Relaxed point defects in InAs (Fm-3m)

Each is one defect in a periodic cell, named by the atoms that it adds and removes. Nearby atoms may have rearranged, and its site needn't be the most stable one. Unless it was free, the lattice is the bulk crystal's, which may come from another functional.

One interstitial Cl atom (As32ClIn32), relaxed in r2SCAN with the lattice free:
65
Lattice="-0.0297 -0.0298 -11.4882 11.4882 0.03 0.0299 -0.0302 -11.4882 -0.0301" pbc="T T T"
As 5.201 -9.125 -9.137
As 8.648 -8.84 -8.852
As 5.486 -5.678 -8.852
As 2.799 -8.837 -8.849
In 8.799 -5.526 -8.801
As 2.823 -2.924 -8.772
As 5.519 -0.039 -8.819
In 11.307 -8.644 -8.656
As 0.027 -5.855 -8.716
In 2.792 -5.875 -8.699
In 5.681 -3.019 -8.656
In 11.446 -2.88 -8.664
As 8.501 -2.81 -8.686
In 8.481 -0.045 -8.669
As 11.431 -0.015 -8.742
In 2.686 -0.182 -8.584
In 6.785 -7.541 -7.553
As 0.027 -8.704 -5.867
In 2.792 -8.687 -5.886
As 8.486 -5.84 -5.852
In 5.668 -0.045 -5.857
As 2.79 -5.808 -5.82
In 11.38 -5.794 -5.806
In 2.752 -2.939 -5.821
In 8.532 -2.946 -5.806
As 11.388 -2.938 -5.818
As 5.652 -2.81 -5.837
As 2.754 -0.114 -5.845
In 11.417 -0.085 -5.792
As 8.548 -0.047 -5.79
As 5.486 -8.84 -5.69
In 8.8 -8.789 -5.537
In 5.537 -5.525 -5.538
In 2.79 -0.078 -3.09
In 5.681 -8.644 -3.03
In 2.752 -5.81 -2.95
In 8.531 -5.794 -2.958
As 2.823 -8.76 -2.936
In 11.446 -8.652 -2.891
As 11.388 -5.807 -2.95
As 2.816 -2.889 -2.901
In 5.673 -2.88 -2.891
As 8.519 -2.938 -2.95
In 11.409 -2.917 -2.928
In 8.546 -0.085 -2.92
As 5.595 -0.015 -2.906
As 11.467 -0.022 -2.871
As 8.5 -8.674 -2.822
As 5.652 -5.825 -2.822
In 2.686 -8.572 -0.193
In 5.783 -0.152 -0.164
As 5.518 -8.808 -0.05
In 8.481 -8.658 -0.057
As 2.754 -5.834 -0.125
In 5.668 -5.845 -0.057
As 8.547 -5.778 -0.059
In 11.417 -5.78 -0.097
In 2.79 -3.078 -0.089
In 8.546 -2.909 -0.097
Cl 2.78 -0.088 -0.099
As 8.522 -0.084 -0.095
In 11.278 -0.048 -0.06
As 11.431 -8.73 -0.026
As 5.595 -2.894 -0.026
As 11.467 -2.859 -0.034
